Relaxed surfaces of AlNi5Se (P4/mmm)

Miller indices refer to the conventional cell with roughly a = 3.6 Å, c = 6.6 Å. A slab's termination, or an adsorbate's site, needn't be the most stable one. Unless it was free, the lattice is the bulk crystal's, which may come from another functional.

A (001) slab (4 Al, 20 Ni and 4 Se atoms), relaxed in r2SCAN:
28
Lattice="4.9509 0 0 0 4.9509 0 0 0 27.8838" pbc="T T F"
Se 0 0 7.241
Ni 1.254 1.254 8.687
Ni 3.697 1.254 8.687
Ni 1.254 3.697 8.687
Ni 3.697 3.697 8.687
Ni 2.475 0 10.437
Ni 0 2.475 10.437
Al 0 0 10.466
Al 2.475 2.475 10.495
Ni 1.235 1.235 12.277
Ni 3.716 1.235 12.277
Ni 1.235 3.716 12.277
Ni 3.716 3.716 12.277
Se 0 0 13.944
Se 2.475 2.475 13.94
Ni 1.24 1.24 15.607
Ni 3.711 1.24 15.607
Ni 1.24 3.711 15.607
Ni 3.711 3.711 15.607
Al 0 0 17.388
Ni 2.475 0 17.447
Ni 0 2.475 17.447
Al 2.475 2.475 17.418
Ni 1.222 1.222 19.197
Ni 3.729 1.222 19.197
Ni 1.222 3.729 19.197
Ni 3.729 3.729 19.197
Se 2.475 2.475 20.643

A (001) slab (2 Al, 10 Ni and 2 Se atoms), relaxed in r2SCAN with the first 7 atoms held:
14
Lattice="3.5008 0 0 0 3.5008 0 0 0 26.2313" pbc="T T F"
Al 0 0 10.466
Ni 1.75 1.75 10.466
Ni 1.75 0 12.289
Ni 0 1.75 12.289
Se 0 0 13.942
Ni 1.75 0 15.594
Ni 0 1.75 15.594
Se 0 0 7.103
Ni 1.75 0 8.624
Ni 0 1.75 8.624
Al 0 0 17.436
Ni 1.75 1.75 17.407
Ni 1.75 0 19.13
Ni 0 1.75 19.13
